Crystal record: Sr5Au4Ge (P4/mmm)

The starting structure is a guess, made by putting other elements into a known structure and scaling its cell.

How was it computed?
Structure relaxed by r2SCAN in our DFT code. Also run on that structure: the hybrid HSE06 (our DFT code). Relaxed separately: PBEsol (our DFT code) and the machine-learned potential MACE-MPA-0.

Computing times, on virtual CPUs of a shared AMD EPYC server
Method | k-points | One run
r2SCAN (our DFT code) | 9×9×2 | 89 s on 1 CPU
r2SCAN (VASP) | 9×9×2 | not given
PBEsol (our DFT code) | 9×9×2 | 42 s on 1 CPU
mTASK (VASP) | 9×9×2 | not given
r2SCAN+SOC (our DFT code) | 9×9×2 | 1.9 min on 2 CPUs
HSE06 (our DFT code) | 9×9×2 | 60 s on 8 CPUs
MACE-MPA-0 | n/a | under 1 s on 1 CPU
One run is the wall time to compute the 10-atom cell from scratch, at fixed geometry with those k-points, plus any analysis of its bands, orbitals and charges, which differs between methods.

HSE06 tends to make a metal's bands too wide and its moments too large, so a GGA is often nearer to measurement. The density of states is a broadened average over interpolated bands, and can be 20% or more from the value at the Fermi level itself.

Where are the atoms?
data_Sr5Au4Ge
_symmetry_space_group_name_H-M 'P4/mmm'
_symmetry_Int_Tables_number 123
_cell_length_a 3.796
_cell_length_b 3.796
_cell_length_c 19.266
_cell_angle_alpha 90
_cell_angle_beta 90
_cell_angle_gamma 90
loop_
_atom_site_label
_atom_site_fract_x
_atom_site_fract_y
_atom_site_fract_z
Ge1 0.5 0.5 0.5
Sr1 0 0 0
Sr2 0 0 0.1982
Sr3 0 0 0.3993
Au1 0.5 0.5 0.0975
Au2 0.5 0.5 0.2957

What is known of its stability?
At 0 K, PBEsol finds no imaginary vibration at the zone centre.

What does the calculation predict?
Formation energy (eV/atom): r2SCAN gives −0.723, PBEsol gives −0.641, MACE-MPA-0 gives −0.687
Volume per atom (Å³): r2SCAN gives 27.76, PBEsol gives 26.66, MACE-MPA-0 gives 28.73
Bulk modulus (GPa): PBEsol gives 44, MACE-MPA-0 gives 34
Density of states at E_F (states/eV per atom): r2SCAN gives 0.62, HSE06 gives 0.54, PBEsol gives 0.64
Highest phonon at Γ (cm⁻¹): PBEsol gives 141, MACE-MPA-0 gives 130

It has no band gap in r2SCAN. It has none in HSE06 either.